Relaxed surfaces of Hf2CN (R-3m)

Miller indices refer to the conventional cell with roughly a = 3.2 Å, c = 31.9 Å. A slab's termination, or an adsorbate's site, needn't be the most stable one. Unless it was free, the lattice is the bulk crystal's, which may come from another functional.

A (01-18) slab (8 C, 16 Hf and 8 N atoms), relaxed in r2SCAN:
32
Lattice="3.2462 0 0 0 12.9706 0 0 0 21.9479" pbc="T T F"
C 0 3.282 7.511
N 0 9.597 7.547
C 0 12.902 7.463
Hf 1.623 1.593 7.588
N 0 6.523 7.595
Hf 1.623 11.344 7.612
Hf 1.623 4.819 7.652
Hf 1.623 8.078 7.695
N 1.623 4.864 9.745
C 1.623 1.619 9.78
Hf 0 3.193 9.842
N 1.623 8.06 9.766
C 1.623 11.288 9.775
Hf 0 12.938 9.842
Hf 0 6.44 9.92
Hf 0 9.734 9.896
Hf 1.623 4.849 12.028
Hf 1.623 1.555 12.052
Hf 1.623 8.096 12.105
Hf 1.623 11.322 12.106
C 0 0.001 12.173
N 0 3.229 12.182
N 0 6.425 12.202
C 0 9.67 12.168
Hf 0 3.211 14.253
Hf 0 6.47 14.296
Hf 0 12.916 14.336
N 1.623 1.692 14.401
N 1.623 4.766 14.353
C 1.623 8.007 14.437
Hf 0 9.696 14.36
C 1.623 11.358 14.485

A (01-18) slab with H added as an adsorbate (16 C, 1 H, 32 Hf and 16 N atoms), relaxed in r2SCAN with the first 32 atoms held:
65
Lattice="6.4924 0 0 0 12.9706 0 0 0 21.9479" pbc="T T F"
C 0 12.902 6.213
C 3.246 12.902 6.213
Hf 1.623 1.593 6.338
Hf 4.869 1.593 6.338
C 0 3.282 6.261
C 3.246 3.282 6.261
N 0 6.523 6.345
N 3.246 6.523 6.345
N 0 9.597 6.297
N 3.246 9.597 6.297
Hf 1.623 4.819 6.402
Hf 4.869 4.819 6.402
Hf 1.623 8.078 6.445
Hf 4.869 8.078 6.445
Hf 1.623 11.344 6.362
Hf 4.869 11.344 6.362
C 1.623 1.619 8.53
C 4.869 1.619 8.53
N 1.623 4.864 8.495
N 4.869 4.864 8.495
N 1.623 8.06 8.516
N 4.869 8.06 8.516
C 1.623 11.288 8.525
C 4.869 11.288 8.525
Hf 0 3.193 8.592
Hf 3.246 3.193 8.592
Hf 0 9.734 8.646
Hf 3.246 9.734 8.646
Hf 0 12.938 8.592
Hf 3.246 12.938 8.592
Hf 0 6.44 8.67
Hf 3.246 6.44 8.67
Hf 1.604 1.576 10.821
Hf 4.889 1.576 10.821
Hf 1.602 4.821 10.798
Hf 4.891 4.821 10.798
C 0 0.005 10.928
C 3.246 0.007 10.919
N 0 3.242 10.907
N 3.246 3.232 10.95
Hf 1.622 8.092 10.857
Hf 4.87 8.092 10.857
C 0 9.669 10.919
C 3.246 9.668 10.917
Hf 1.623 11.324 10.858
Hf 4.869 11.324 10.858
N 0 6.417 10.965
N 3.246 6.412 10.959
Hf 3.246 3.211 13.026
Hf 3.246 6.466 13.048
N 1.634 1.679 13.137
N 4.859 1.679 13.137
N 1.634 4.775 13.071
N 4.858 4.775 13.071
Hf 0 6.461 13.062
Hf 0 9.694 13.11
Hf 3.246 9.697 13.111
Hf 0 12.913 13.096
Hf 3.246 12.922 13.081
C 1.623 8.006 13.184
C 4.87 8.006 13.184
C 1.623 11.355 13.233
C 4.87 11.355 13.233
Hf 0 3.202 13.262
H 0 3.336 15.145

A (01-18) slab with H added as an adsorbate (16 C, 1 H, 32 Hf and 16 N atoms), relaxed in r2SCAN with the first 32 atoms held:
65
Lattice="6.4924 0 0 0 12.9706 0 0 0 21.9479" pbc="T T F"
C 0 12.902 6.213
C 3.246 12.902 6.213
Hf 1.623 1.593 6.338
Hf 4.869 1.593 6.338
C 0 3.282 6.261
C 3.246 3.282 6.261
N 0 6.523 6.345
N 3.246 6.523 6.345
N 0 9.597 6.297
N 3.246 9.597 6.297
Hf 1.623 4.819 6.402
Hf 4.869 4.819 6.402
Hf 1.623 8.078 6.445
Hf 4.869 8.078 6.445
Hf 1.623 11.344 6.362
Hf 4.869 11.344 6.362
C 1.623 1.619 8.53
C 4.869 1.619 8.53
N 1.623 4.864 8.495
N 4.869 4.864 8.495
N 1.623 8.06 8.516
N 4.869 8.06 8.516
C 1.623 11.288 8.525
C 4.869 11.288 8.525
Hf 0 3.193 8.592
Hf 3.246 3.193 8.592
Hf 0 9.734 8.646
Hf 3.246 9.734 8.646
Hf 0 12.938 8.592
Hf 3.246 12.938 8.592
Hf 0 6.44 8.67
Hf 3.246 6.44 8.67
Hf 1.623 1.56 10.8
Hf 4.87 1.568 10.793
Hf 1.623 4.853 10.772
Hf 4.869 4.852 10.772
Hf 1.623 8.087 10.844
Hf 4.869 8.082 10.83
Hf 4.869 11.323 10.85
C 0.004 0 10.932
C 3.242 0 10.932
N 0.001 3.232 10.93
N 3.245 3.232 10.93
N 0.002 6.422 10.948
N 3.244 6.422 10.948
C 0.001 9.672 10.921
C 3.245 9.672 10.921
Hf 1.623 11.312 10.854
Hf 0.003 3.23 12.999
Hf 3.243 3.23 12.999
Hf 0.001 6.461 13.034
Hf 3.245 6.461 13.035
N 1.623 1.701 13.149
N 1.623 4.772 13.11
N 4.87 4.774 13.117
Hf 3.278 9.657 13.084
Hf 6.46 9.657 13.085
Hf 3.285 12.966 13.073
Hf 6.456 12.965 13.074
N 4.87 1.68 13.163
C 1.623 8.013 13.195
C 4.869 8.018 13.184
C 4.869 11.371 13.234
C 1.624 11.39 13.294
H 1.623 10.948 14.332
